Relaxed structures from a DFT study of Zr on Hf's site in HfO2 (P21/c)

They can include metastable forms and reference structures, such as a clean host or a free molecule. Learned potentials proposed many of the starting structures, and made any amorphous part.

A periodic cell (Hf47O96Zr), relaxed in HSE06:
144
Lattice="-4.2463 10.3485 -5.2284 4.2463 10.3485 5.2284 11.134 -5.1742 -5.2284" pbc="T T T"
Hf 7.78 7.547 -8.928
O 6.209 6.431 -7.956
O 6.685 3.918 -7.727
O 6.685 9.092 -7.726
O 8.525 1.708 -7.046
O 3.398 6.882 -7.044
O 8.526 6.882 -7.045
Hf 5.114 2.801 -6.755
Hf -0.015 7.977 -6.756
Hf 5.113 7.976 -6.755
Hf 7.341 0.215 -6.314
Hf 2.214 5.387 -6.316
Hf 7.341 5.39 -6.314
Hf 2.213 10.564 -6.314
Hf 7.341 10.564 -6.315
O 9.055 -0.879 -6.023
O 3.93 4.294 -6.024
O 9.054 4.295 -6.023
O -1.202 9.468 -6.023
O 3.927 9.468 -6.022
O 9.055 9.47 -6.024
O 10.895 -3.843 -5.342
O 5.77 1.331 -5.342
O 10.896 1.332 -5.341
O 0.64 6.501 -5.348
O 5.769 6.505 -5.342
O 10.895 6.506 -5.342
O 0.642 11.681 -5.342
O 5.769 11.679 -5.342
O 10.896 11.679 -5.343
O 6.246 3.842 -5.113
O 1.113 9.023 -5.117
O 6.244 9.018 -5.113
O 8.086 0.879 -4.431
O 2.961 6.048 -4.432
O 8.085 6.053 -4.431
O -2.169 11.229 -4.431
O 2.959 11.227 -4.431
O 8.085 11.227 -4.431
Hf 9.8 -0.215 -4.14
Hf 4.677 4.956 -4.141
Hf 9.8 4.959 -4.14
Hf -0.456 10.135 -4.14
Hf 4.675 10.136 -4.141
Hf 9.8 10.134 -4.141
Hf 9.8 15.308 -4.141
Hf 6.901 2.371 -3.7
Hf 12.027 2.373 -3.7
Zr 1.778 7.545 -3.705
Hf 6.9 7.547 -3.7
Hf 12.027 7.547 -3.7
Hf 1.773 12.721 -3.701
Hf 6.901 12.721 -3.7
Hf 12.027 12.721 -3.7
O 8.614 -1.708 -3.409
O 3.489 3.466 -3.41
O 8.615 3.466 -3.409
O -1.64 8.641 -3.41
O 3.492 8.641 -3.406
O 8.615 8.64 -3.41
O -1.64 13.816 -3.409
O 3.488 13.815 -3.409
O 8.615 13.815 -3.41
O 5.329 1.256 -2.728
O 10.455 1.256 -2.728
O 0.199 6.428 -2.725
O 5.329 6.43 -2.728
O 10.456 6.431 -2.729
O 0.201 11.609 -2.729
O 5.329 11.605 -2.728
O 10.455 11.605 -2.729
O 5.329 16.779 -2.73
O 5.805 -1.256 -2.499
O 0.679 3.917 -2.498
O 5.805 3.917 -2.498
O 10.931 3.918 -2.497
O 0.67 9.099 -2.495
O 5.807 9.093 -2.498
O 10.932 9.092 -2.498
O 0.678 14.268 -2.499
O 5.805 14.266 -2.498
O 2.519 1.707 -1.817
O 7.646 1.708 -1.817
O 12.772 1.709 -1.816
O 2.522 6.879 -1.813
O 7.646 6.882 -1.817
O 12.772 6.883 -1.817
O 2.519 12.056 -1.818
O 7.646 12.056 -1.818
O 2.518 17.23 -1.818
Hf -0.894 2.802 -1.527
Hf 4.232 2.802 -1.526
Hf 9.36 2.802 -1.526
Hf -0.894 7.977 -1.526
Hf 4.233 7.977 -1.525
Hf 9.36 7.976 -1.527
Hf -0.894 13.151 -1.527
Hf 4.232 13.15 -1.526
Hf 1.333 0.215 -1.086
Hf 1.332 5.389 -1.085
Hf 6.46 5.389 -1.086
Hf 11.587 5.39 -1.086
Hf 1.332 10.565 -1.086
Hf 6.461 10.564 -1.086
Hf 1.333 15.738 -1.086
O 3.047 4.294 -0.794
O 8.174 4.295 -0.795
O 13.301 4.296 -0.795
O 3.047 9.469 -0.795
O 8.175 9.469 -0.795
O 3.046 14.642 -0.795
O 4.889 6.505 -0.113
O 10.016 6.505 -0.115
O 4.889 11.679 -0.114
O 0.237 3.844 0.116
O 5.364 3.844 0.116
O 10.491 3.843 0.116
O 0.237 9.018 0.117
O 5.364 9.018 0.116
O 10.491 9.017 0.116
O 0.237 14.192 0.116
O 5.364 14.191 0.115
O 0.237 19.366 0.116
O 2.077 6.053 0.798
O 7.206 6.054 0.797
O 12.332 6.053 0.798
O 2.078 11.228 0.798
O 7.206 11.228 0.797
O 2.079 16.402 0.797
Hf 3.792 4.96 1.088
Hf 8.919 4.96 1.087
Hf 3.792 10.134 1.088
Hf 8.92 10.134 1.087
Hf 3.792 15.307 1.087
Hf 6.02 7.546 1.528
Hf 11.147 7.547 1.528
Hf 6.02 12.721 1.528
O 2.607 8.641 1.819
O 7.734 8.641 1.819
O 2.607 13.815 1.819
O 4.448 6.431 2.5
O 4.448 11.605 2.5
O 4.924 9.092 2.73
Hf 3.352 7.977 3.702

A periodic cell (Hf47O96Zr, charge -1, net moment 1 μB), relaxed in HSE06:
144
Lattice="-4.2463 10.3485 -5.2284 4.2463 10.3485 5.2284 11.134 -5.1742 -5.2284" pbc="T T T"
Zr 7.739 7.484 -8.896
O 6.05 6.429 -7.863
O 6.696 3.893 -7.723
O 6.657 9.129 -7.713
O 8.531 1.703 -7.049
O 3.356 6.92 -7.019
O 8.505 6.894 -7.006
Hf 5.113 2.81 -6.759
Hf -0.003 7.968 -6.765
Hf 5.117 7.982 -6.745
Hf 7.339 0.216 -6.315
Hf 2.216 5.395 -6.314
Hf 7.322 5.394 -6.328
Hf 2.218 10.564 -6.316
Hf 7.335 10.568 -6.319
O -1.182 9.454 -6.051
O 9.032 -0.891 -6.021
O 3.928 4.306 -6.024
O 9.052 4.297 -6.029
O 3.922 9.486 -6.011
O 9.053 9.478 -6.025
O 10.877 -3.862 -5.372
O 0.662 11.683 -5.353
O 5.767 1.331 -5.346
O 10.894 1.339 -5.344
O 0.639 6.502 -5.342
O 5.76 6.513 -5.301
O 10.898 6.504 -5.344
O 5.771 11.685 -5.345
O 10.896 11.681 -5.341
O 6.239 3.843 -5.112
O 1.13 9.011 -5.12
O 6.247 9.022 -5.101
O -2.095 11.228 -4.499
O 8.085 0.884 -4.435
O 2.951 6.046 -4.42
O 8.08 6.048 -4.424
O 2.961 11.232 -4.425
O 8.087 11.229 -4.426
Hf -0.452 10.134 -4.161
Hf 9.804 -0.223 -4.141
Hf 4.675 4.965 -4.137
Hf 9.794 4.965 -4.146
Hf 4.672 10.136 -4.139
Hf 9.799 10.132 -4.142
Hf 9.849 15.335 -4.127
Hf 6.901 2.372 -3.704
Hf 12.026 2.375 -3.702
Hf 1.771 7.547 -3.696
Hf 6.897 7.543 -3.695
Hf 12.027 7.546 -3.701
Hf 1.77 12.721 -3.699
Hf 6.916 12.73 -3.701
Hf 12.03 12.722 -3.701
O 8.601 -1.696 -3.403
O 3.493 3.464 -3.416
O 8.615 3.469 -3.412
O -1.63 8.634 -3.416
O 3.489 8.637 -3.407
O 8.616 8.637 -3.412
O -1.601 13.793 -3.405
O 3.492 13.812 -3.413
O 8.627 13.82 -3.409
O 5.33 1.26 -2.737
O 10.453 1.274 -2.736
O 0.201 6.424 -2.728
O 5.324 6.429 -2.711
O 10.455 6.434 -2.731
O 0.208 11.596 -2.726
O 5.336 11.608 -2.731
O 10.456 11.6 -2.73
O 5.322 16.774 -2.736
O 5.798 -1.248 -2.505
O 0.686 3.914 -2.511
O 5.805 3.92 -2.497
O 10.933 3.925 -2.499
O 0.686 9.085 -2.493
O 5.802 9.091 -2.494
O 10.931 9.09 -2.501
O 0.703 14.266 -2.49
O 5.808 14.27 -2.501
O 2.53 1.705 -1.842
O 7.647 1.713 -1.82
O 12.77 1.714 -1.817
O 2.514 6.884 -1.809
O 7.644 6.883 -1.811
O 12.773 6.882 -1.822
O 2.525 12.054 -1.817
O 7.645 12.063 -1.815
O 2.521 17.225 -1.822
Hf -0.888 2.806 -1.521
Hf 4.233 2.802 -1.528
Hf 9.363 2.805 -1.531
Hf -0.895 7.982 -1.528
Hf 4.229 7.974 -1.521
Hf 9.363 7.973 -1.528
Hf -0.902 13.153 -1.539
Hf 4.236 13.151 -1.532
Hf 1.353 0.216 -1.087
Hf 1.323 5.379 -1.08
Hf 6.455 5.389 -1.08
Hf 11.603 5.39 -1.077
Hf 1.331 10.564 -1.088
Hf 6.461 10.563 -1.091
Hf 1.333 15.738 -1.087
O 3.048 4.296 -0.799
O 8.174 4.297 -0.799
O 13.306 4.291 -0.788
O 3.048 9.471 -0.794
O 8.177 9.473 -0.805
O 3.05 14.642 -0.797
O 4.89 6.51 -0.108
O 10.016 6.502 -0.117
O 4.89 11.679 -0.121
O 5.366 3.845 0.116
O 10.493 3.845 0.114
O 0.214 3.854 0.085
O 0.237 9.022 0.116
O 5.365 9.02 0.116
O 10.486 9.015 0.113
O 0.236 14.193 0.115
O 5.365 14.19 0.109
O 0.261 19.363 0.109
O 2.07 6.046 0.803
O 7.204 6.048 0.799
O 12.339 6.063 0.799
O 2.082 11.231 0.795
O 7.205 11.223 0.79
O 2.08 16.398 0.796
Hf 3.78 4.94 1.098
Hf 8.922 4.958 1.083
Hf 3.796 10.135 1.089
Hf 8.92 10.131 1.084
Hf 3.794 15.305 1.085
Hf 6.014 7.542 1.529
Hf 11.154 7.545 1.531
Hf 6.023 12.72 1.52
O 2.608 8.643 1.819
O 7.737 8.63 1.803
O 2.607 13.818 1.819
O 4.445 6.424 2.504
O 4.456 11.606 2.49
O 4.926 9.087 2.724
Hf 3.353 7.982 3.707

A periodic cell (Hf47O96Zr), relaxed in DD-r2SCAN (22% exact exchange):
144
Lattice="-4.2408 10.328 -5.2028 4.2408 10.328 5.2028 11.0645 -5.164 -5.2028" pbc="T T T"
Hf 7.715 7.536 -8.885
O 6.149 6.416 -7.913
O 6.637 3.913 -7.695
O 6.636 9.077 -7.694
O 8.448 1.726 -6.993
O 3.346 6.889 -6.991
O 8.449 6.889 -6.993
Hf 5.072 2.792 -6.723
Hf -0.033 7.958 -6.723
Hf 5.07 7.957 -6.721
Hf 7.285 0.211 -6.284
Hf 2.184 5.372 -6.287
Hf 7.285 5.376 -6.284
Hf 2.183 10.54 -6.285
Hf 7.286 10.539 -6.284
O 9.008 -0.857 -6.012
O 3.908 4.306 -6.014
O 9.007 4.308 -6.012
O -1.2 9.47 -6.012
O 3.904 9.47 -6.011
O 9.008 9.472 -6.013
O 10.82 -3.833 -5.311
O 5.719 1.33 -5.311
O 10.82 1.331 -5.309
O 0.614 6.489 -5.318
O 5.719 6.494 -5.311
O 10.82 6.495 -5.311
O 0.617 11.66 -5.311
O 5.719 11.658 -5.311
O 10.821 11.658 -5.312
O 6.207 3.833 -5.093
O 1.098 9.005 -5.099
O 6.206 8.998 -5.093
O 8.019 0.856 -4.392
O 2.919 6.012 -4.393
O 8.018 6.021 -4.392
O -2.186 11.186 -4.392
O 2.917 11.184 -4.391
O 8.019 11.184 -4.392
Hf 9.742 -0.211 -4.12
Hf 4.644 4.949 -4.12
Hf 9.741 4.953 -4.12
Hf -0.465 10.119 -4.12
Hf 4.643 10.12 -4.121
Hf 9.742 10.117 -4.121
Hf 9.742 15.281 -4.12
Hf 6.855 2.37 -3.682
Hf 11.956 2.371 -3.682
Zr 1.757 7.534 -3.688
Hf 6.854 7.535 -3.682
Hf 11.956 7.535 -3.682
Hf 1.753 12.699 -3.683
Hf 6.855 12.699 -3.683
Hf 11.956 12.699 -3.683
O 8.577 -1.725 -3.41
O 3.477 3.438 -3.412
O 8.577 3.439 -3.411
O -1.627 8.602 -3.412
O 3.483 8.604 -3.407
O 8.578 8.603 -3.412
O -1.627 13.767 -3.411
O 3.476 13.767 -3.411
O 8.578 13.766 -3.412
O 5.289 1.252 -2.71
O 10.39 1.252 -2.709
O 0.182 6.412 -2.705
O 5.288 6.415 -2.71
O 10.39 6.416 -2.71
O 0.186 11.584 -2.711
O 5.289 11.581 -2.71
O 10.39 11.579 -2.711
O 5.289 16.744 -2.712
O 5.776 -1.252 -2.492
O 0.675 3.911 -2.492
O 5.776 3.912 -2.492
O 10.877 3.913 -2.491
O 0.665 9.085 -2.487
O 5.779 9.077 -2.491
O 10.877 9.076 -2.492
O 0.674 14.241 -2.492
O 5.776 14.24 -2.492
O 2.487 1.725 -1.791
O 7.589 1.725 -1.79
O 12.69 1.726 -1.789
O 2.491 6.886 -1.783
O 7.589 6.889 -1.79
O 12.69 6.89 -1.79
O 2.487 12.053 -1.791
O 7.589 12.053 -1.791
O 2.486 17.216 -1.792
Hf -0.892 2.794 -1.519
Hf 4.209 2.794 -1.519
Hf 9.312 2.794 -1.519
Hf -0.893 7.958 -1.518
Hf 4.211 7.958 -1.516
Hf 9.311 7.957 -1.519
Hf -0.892 13.122 -1.519
Hf 4.209 13.121 -1.519
Hf 1.321 0.212 -1.082
Hf 1.321 5.375 -1.08
Hf 6.424 5.375 -1.081
Hf 11.526 5.376 -1.081
Hf 1.321 10.541 -1.081
Hf 6.425 10.54 -1.081
Hf 1.322 15.703 -1.081
O 3.044 4.306 -0.809
O 8.147 4.307 -0.81
O 13.249 4.308 -0.81
O 3.044 9.471 -0.81
O 8.147 9.471 -0.81
O 3.043 14.633 -0.809
O 4.859 6.494 -0.107
O 9.96 6.494 -0.109
O 4.858 11.658 -0.109
O 0.243 3.834 0.11
O 5.345 3.835 0.11
O 10.447 3.834 0.11
O 0.242 8.998 0.111
O 5.345 8.998 0.11
O 10.447 8.997 0.109
O 0.243 14.162 0.11
O 5.345 14.161 0.109
O 0.242 19.326 0.11
O 2.055 6.02 0.813
O 7.159 6.022 0.81
O 12.259 6.021 0.812
O 2.056 11.186 0.812
O 7.158 11.185 0.811
O 2.057 16.349 0.811
Hf 3.778 4.953 1.083
Hf 8.881 4.953 1.082
Hf 3.778 10.117 1.082
Hf 8.881 10.117 1.082
Hf 3.778 15.28 1.082
Hf 5.993 7.534 1.52
Hf 11.095 7.535 1.52
Hf 5.994 12.699 1.52
O 2.614 8.603 1.792
O 7.716 8.604 1.792
O 2.614 13.767 1.792
O 4.427 6.416 2.493
O 4.427 11.58 2.492
O 4.914 9.076 2.711
Hf 3.348 7.958 3.684

A periodic cell (Hf47O96Zr, charge -1, net moment 1 μB), relaxed in DD-r2SCAN (22% exact exchange):
144
Lattice="-4.2408 10.328 -5.2028 4.2408 10.328 5.2028 11.0645 -5.164 -5.2028" pbc="T T T"
Zr 7.672 7.476 -8.852
O 5.988 6.406 -7.815
O 6.648 3.89 -7.69
O 6.6 9.117 -7.676
O 8.453 1.72 -6.996
O 3.304 6.927 -6.966
O 8.431 6.895 -6.949
Hf 5.07 2.801 -6.725
Hf -0.021 7.948 -6.731
Hf 5.071 7.963 -6.71
Hf 7.282 0.213 -6.285
Hf 2.185 5.381 -6.283
Hf 7.264 5.381 -6.292
Hf 2.186 10.54 -6.285
Hf 7.278 10.545 -6.287
O 8.981 -0.869 -6.009
O 3.907 4.319 -6.012
O 9.002 4.307 -6.015
O -1.178 9.455 -6.042
O 3.899 9.488 -5.999
O 9.004 9.479 -6.011
O 10.798 -3.855 -5.344
O 5.716 1.331 -5.314
O 10.817 1.339 -5.312
O 0.614 6.491 -5.31
O 5.71 6.504 -5.268
O 10.823 6.493 -5.311
O 0.637 11.662 -5.321
O 5.72 11.664 -5.312
O 10.82 11.66 -5.309
O 6.199 3.834 -5.091
O 1.117 8.99 -5.1
O 6.207 9.003 -5.079
O -2.105 11.185 -4.468
O 8.017 0.862 -4.395
O 2.909 6.013 -4.379
O 8.011 6.014 -4.38
O 2.918 11.188 -4.384
O 8.019 11.187 -4.385
Hf 9.744 -0.218 -4.12
Hf 4.64 4.959 -4.114
Hf 9.735 4.958 -4.124
Hf -0.459 10.117 -4.141
Hf 4.638 10.119 -4.118
Hf 9.739 10.116 -4.121
Hf 9.787 15.307 -4.106
Hf 6.854 2.371 -3.685
Hf 11.954 2.373 -3.684
Hf 1.75 7.534 -3.677
Hf 6.85 7.532 -3.676
Hf 11.955 7.534 -3.683
Hf 1.749 12.699 -3.68
Hf 6.868 12.709 -3.683
Hf 11.959 12.7 -3.683
O 8.562 -1.713 -3.403
O 3.48 3.437 -3.417
O 8.576 3.441 -3.412
O -1.619 8.597 -3.416
O 3.477 8.599 -3.408
O 8.577 8.6 -3.412
O -1.583 13.748 -3.4
O 3.48 13.763 -3.414
O 8.588 13.773 -3.409
O 5.289 1.255 -2.717
O 10.387 1.271 -2.717
O 0.185 6.409 -2.709
O 5.283 6.414 -2.691
O 10.388 6.42 -2.712
O 0.194 11.571 -2.707
O 5.295 11.583 -2.712
O 10.389 11.576 -2.71
O 5.282 16.738 -2.717
O 5.769 -1.244 -2.498
O 0.681 3.909 -2.505
O 5.775 3.914 -2.489
O 10.878 3.92 -2.492
O 0.681 9.068 -2.486
O 5.772 9.075 -2.485
O 10.875 9.075 -2.493
O 0.701 14.24 -2.481
O 5.779 14.243 -2.494
O 2.498 1.723 -1.817
O 7.589 1.73 -1.792
O 12.688 1.73 -1.79
O 2.482 6.89 -1.782
O 7.585 6.892 -1.781
O 12.689 6.888 -1.796
O 2.493 12.051 -1.789
O 7.587 12.061 -1.787
O 2.489 17.211 -1.795
Hf -0.888 2.797 -1.514
Hf 4.208 2.793 -1.52
Hf 9.314 2.797 -1.523
Hf -0.895 7.963 -1.52
Hf 4.204 7.954 -1.512
Hf 9.313 7.954 -1.519
Hf -0.901 13.124 -1.53
Hf 4.212 13.122 -1.524
Hf 1.343 0.214 -1.082
Hf 1.311 5.364 -1.075
Hf 6.418 5.376 -1.074
Hf 11.539 5.376 -1.073
Hf 1.32 10.54 -1.083
Hf 6.425 10.54 -1.086
Hf 1.322 15.703 -1.081
O 3.044 4.306 -0.811
O 8.146 4.309 -0.813
O 13.25 4.3 -0.801
O 3.045 9.473 -0.808
O 8.15 9.476 -0.82
O 3.048 14.634 -0.811
O 4.858 6.5 -0.101
O 9.96 6.492 -0.111
O 4.859 11.658 -0.115
O 0.213 3.848 0.076
O 5.346 3.836 0.111
O 10.448 3.835 0.109
O 0.242 9.002 0.11
O 5.345 9 0.111
O 10.441 8.995 0.108
O 0.24 14.162 0.11
O 5.346 14.16 0.103
O 0.264 19.323 0.106
O 2.047 6.014 0.818
O 7.156 6.015 0.814
O 12.265 6.029 0.813
O 2.059 11.188 0.81
O 7.157 11.18 0.805
O 2.058 16.346 0.81
Hf 3.767 4.934 1.094
Hf 8.882 4.952 1.079
Hf 3.781 10.118 1.084
Hf 8.88 10.115 1.08
Hf 3.781 15.278 1.081
Hf 5.988 7.531 1.522
Hf 11.101 7.534 1.523
Hf 5.996 12.698 1.512
O 2.615 8.606 1.792
O 7.719 8.591 1.775
O 2.613 13.77 1.791
O 4.423 6.409 2.498
O 4.435 11.582 2.482
O 4.915 9.071 2.707
Hf 3.348 7.963 3.69

A periodic cell (Hf47O96Zr), relaxed in r2SCAN:
144
Lattice="-4.2421 10.3633 -5.2226 4.2421 10.3633 5.2226 11.0983 -5.1817 -5.2226" pbc="T T T"
Hf 7.745 7.557 -8.921
O 6.172 6.438 -7.945
O 6.668 3.927 -7.722
O 6.667 9.108 -7.721
O 8.48 1.732 -7.017
O 3.367 6.913 -7.016
O 8.482 6.913 -7.018
Hf 5.096 2.807 -6.747
Hf -0.021 7.991 -6.748
Hf 5.094 7.99 -6.745
Hf 7.311 0.217 -6.31
Hf 2.198 5.395 -6.313
Hf 7.31 5.4 -6.31
Hf 2.196 10.582 -6.311
Hf 7.311 10.581 -6.31
O 9.037 -0.859 -6.037
O 3.925 4.32 -6.04
O 9.035 4.323 -6.037
O -1.196 9.502 -6.037
O 3.921 9.503 -6.036
O 9.036 9.505 -6.038
O 10.849 -3.845 -5.334
O 5.738 1.335 -5.334
O 10.85 1.337 -5.331
O 0.62 6.511 -5.342
O 5.737 6.517 -5.333
O 10.85 6.518 -5.334
O 0.623 11.701 -5.334
O 5.738 11.699 -5.334
O 10.851 11.699 -5.334
O 6.234 3.845 -5.111
O 1.11 9.037 -5.118
O 6.232 9.028 -5.111
O 8.046 0.859 -4.406
O 2.936 6.03 -4.408
O 8.045 6.042 -4.406
O -2.183 11.224 -4.407
O 2.933 11.223 -4.406
O 8.046 11.222 -4.406
Hf 9.772 -0.217 -4.134
Hf 4.664 4.961 -4.134
Hf 9.772 4.965 -4.134
Hf -0.458 10.149 -4.134
Hf 9.772 10.146 -4.135
Hf 4.663 10.15 -4.135
Hf 9.772 15.328 -4.134
Hf 6.876 2.373 -3.698
Hf 11.987 2.374 -3.698
Zr 1.764 7.555 -3.704
Hf 6.874 7.556 -3.698
Hf 11.987 7.556 -3.698
Hf 1.761 12.738 -3.699
Hf 6.876 12.738 -3.699
Hf 11.988 12.737 -3.699
O 8.6 -1.731 -3.425
O 3.489 3.449 -3.427
O 8.601 3.451 -3.426
O -1.627 8.632 -3.427
O 3.496 8.634 -3.422
O 8.601 8.632 -3.427
O -1.627 13.814 -3.426
O 3.487 13.815 -3.426
O 8.602 13.813 -3.428
O 5.302 1.255 -2.723
O 10.414 1.256 -2.722
O 0.182 6.431 -2.716
O 5.301 6.436 -2.722
O 10.415 6.437 -2.723
O 0.187 11.624 -2.724
O 5.302 11.62 -2.723
O 10.415 11.618 -2.723
O 5.302 16.8 -2.725
O 5.796 -1.255 -2.5
O 0.684 3.924 -2.499
O 5.797 3.926 -2.499
O 10.909 3.927 -2.498
O 0.672 9.118 -2.494
O 5.801 9.109 -2.498
O 10.91 9.108 -2.499
O 0.683 14.291 -2.499
O 5.797 14.289 -2.499
O 2.497 1.73 -1.795
O 7.612 1.731 -1.795
O 12.723 1.733 -1.794
O 2.502 6.909 -1.786
O 7.611 6.913 -1.795
O 12.724 6.914 -1.795
O 2.497 12.094 -1.796
O 7.612 12.094 -1.796
O 2.497 17.275 -1.797
Hf -0.89 2.808 -1.523
Hf 4.223 2.808 -1.523
Hf 9.337 2.809 -1.523
Hf -0.892 7.991 -1.522
Hf 4.225 7.991 -1.52
Hf 9.337 7.99 -1.523
Hf -0.89 13.172 -1.523
Hf 4.223 13.171 -1.523
Hf 1.324 0.217 -1.088
Hf 1.324 5.398 -1.085
Hf 6.439 5.399 -1.087
Hf 11.552 5.399 -1.087
Hf 1.324 10.583 -1.086
Hf 6.44 10.581 -1.087
Hf 1.325 15.762 -1.087
O 3.05 4.321 -0.814
O 8.165 4.322 -0.815
O 13.279 4.323 -0.815
O 3.05 9.504 -0.815
O 8.166 9.504 -0.815
O 3.049 14.683 -0.814
O 4.867 6.517 -0.11
O 9.98 6.517 -0.112
O 4.866 11.698 -0.111
O 0.246 3.847 0.113
O 5.361 3.847 0.112
O 10.474 3.846 0.112
O 0.246 9.028 0.114
O 5.36 9.028 0.112
O 10.474 9.027 0.112
O 0.247 14.21 0.112
O 5.36 14.208 0.112
O 0.246 19.391 0.112
O 2.06 6.04 0.819
O 7.176 6.042 0.816
O 12.288 6.041 0.817
O 2.061 11.224 0.817
O 7.176 11.223 0.816
O 2.062 16.405 0.816
Hf 3.787 4.965 1.089
Hf 8.901 4.965 1.088
Hf 3.787 10.147 1.088
Hf 8.902 10.146 1.088
Hf 3.787 15.327 1.088
Hf 6.002 7.555 1.524
Hf 11.116 7.556 1.524
Hf 6.003 12.737 1.524
O 2.615 8.632 1.796
O 7.728 8.633 1.796
O 2.615 13.814 1.797
O 4.429 6.438 2.5
O 4.429 11.619 2.5
O 4.924 9.108 2.723
Hf 3.352 7.99 3.7

A periodic cell (Hf47O96Zr, charge -1, net moment 1 μB), relaxed in r2SCAN:
144
Lattice="-4.2421 10.3633 -5.2226 4.2421 10.3633 5.2226 11.0983 -5.1817 -5.2226" pbc="T T T"
Zr 7.713 7.521 -8.901
O 6.054 6.423 -7.875
O 6.672 3.907 -7.717
O 6.646 9.145 -7.71
O 8.482 1.729 -7.016
O 3.337 6.94 -6.998
O 8.463 6.922 -6.99
Hf -0.009 7.983 -6.752
Hf 5.094 2.812 -6.746
Hf 5.102 7.993 -6.741
Hf 7.307 0.217 -6.309
Hf 2.198 5.404 -6.31
Hf 7.293 5.402 -6.314
Hf 2.199 10.58 -6.31
Hf 7.304 10.587 -6.311
O -1.173 9.496 -6.061
O 9.019 -0.866 -6.035
O 3.924 4.331 -6.037
O 9.034 4.326 -6.041
O 3.919 9.515 -6.029
O 9.03 9.508 -6.034
O 10.837 -3.863 -5.358
O 5.733 1.336 -5.335
O 10.847 1.344 -5.334
O 0.62 6.513 -5.332
O 5.728 6.522 -5.301
O 10.85 6.517 -5.332
O 0.637 11.702 -5.341
O 5.736 11.703 -5.334
O 10.849 11.699 -5.332
O 6.226 3.846 -5.108
O 1.131 9.02 -5.116
O 6.232 9.031 -5.099
O 8.041 0.86 -4.404
O 2.925 6.034 -4.396
O 8.04 6.037 -4.398
O -2.136 11.209 -4.447
O 2.931 11.224 -4.4
O 8.045 11.224 -4.399
Hf 9.774 -0.221 -4.134
Hf 4.659 4.969 -4.13
Hf 9.768 4.97 -4.136
Hf -0.454 10.145 -4.149
Hf 4.655 10.147 -4.134
Hf 9.769 10.145 -4.135
Hf 9.8 15.341 -4.126
Hf 6.873 2.374 -3.699
Hf 11.987 2.376 -3.7
Hf 1.758 7.555 -3.695
Hf 6.871 7.554 -3.693
Hf 11.988 7.556 -3.699
Hf 1.753 12.737 -3.696
Hf 6.881 12.743 -3.698
Hf 11.99 12.738 -3.698
O 8.594 -1.727 -3.424
O 3.492 3.446 -3.432
O 8.601 3.451 -3.429
O -1.62 8.622 -3.431
O 3.488 8.628 -3.424
O 8.6 8.629 -3.426
O -1.597 13.803 -3.422
O 3.49 13.809 -3.43
O 8.605 13.815 -3.425
O 5.302 1.258 -2.728
O 10.412 1.272 -2.728
O 0.186 6.432 -2.721
O 5.297 6.436 -2.709
O 10.413 6.441 -2.723
O 0.187 11.612 -2.718
O 5.304 11.62 -2.724
O 10.413 11.615 -2.722
O 5.293 16.795 -2.726
O 5.793 -1.249 -2.504
O 0.693 3.923 -2.51
O 5.798 3.929 -2.498
O 10.91 3.934 -2.499
O 0.687 9.102 -2.494
O 5.794 9.107 -2.494
O 10.909 9.107 -2.5
O 0.705 14.291 -2.493
O 5.797 14.291 -2.5
O 2.502 1.735 -1.806
O 7.61 1.737 -1.794
O 12.722 1.736 -1.794
O 2.493 6.916 -1.788
O 7.608 6.916 -1.788
O 12.724 6.914 -1.797
O 2.498 12.094 -1.793
O 7.606 12.101 -1.79
O 2.498 17.275 -1.795
Hf -0.884 2.811 -1.516
Hf 4.224 2.81 -1.522
Hf 9.339 2.811 -1.526
Hf -0.894 7.994 -1.523
Hf 4.219 7.989 -1.518
Hf 9.338 7.988 -1.522
Hf -0.897 13.174 -1.534
Hf 4.223 13.171 -1.527
Hf 1.34 0.217 -1.088
Hf 1.316 5.392 -1.083
Hf 6.434 5.4 -1.081
Hf 11.562 5.402 -1.081
Hf 1.321 10.581 -1.088
Hf 6.438 10.58 -1.089
Hf 1.324 15.763 -1.087
O 3.054 4.326 -0.818
O 8.166 4.327 -0.819
O 13.28 4.318 -0.812
O 3.052 9.508 -0.815
O 8.167 9.509 -0.822
O 3.053 14.685 -0.816
O 4.867 6.525 -0.106
O 9.978 6.516 -0.112
O 4.865 11.699 -0.116
O 5.367 3.848 0.111
O 10.476 3.847 0.112
O 0.234 3.863 0.086
O 0.246 9.032 0.114
O 5.361 9.031 0.114
O 10.47 9.026 0.111
O 0.244 14.21 0.112
O 5.36 14.207 0.107
O 0.264 19.388 0.108
O 2.053 6.037 0.822
O 7.172 6.036 0.82
O 12.293 6.048 0.816
O 2.062 11.225 0.816
O 7.172 11.217 0.815
O 2.06 16.398 0.818
Hf 3.782 4.952 1.095
Hf 8.902 4.962 1.086
Hf 3.789 10.148 1.09
Hf 8.902 10.145 1.087
Hf 3.789 15.326 1.088
Hf 5.999 7.554 1.526
Hf 11.121 7.553 1.528
Hf 6.005 12.738 1.519
O 2.618 8.634 1.796
O 7.733 8.622 1.784
O 2.617 13.814 1.797
O 4.429 6.433 2.503
O 4.437 11.62 2.491
O 4.928 9.104 2.72
Hf 3.353 7.994 3.704
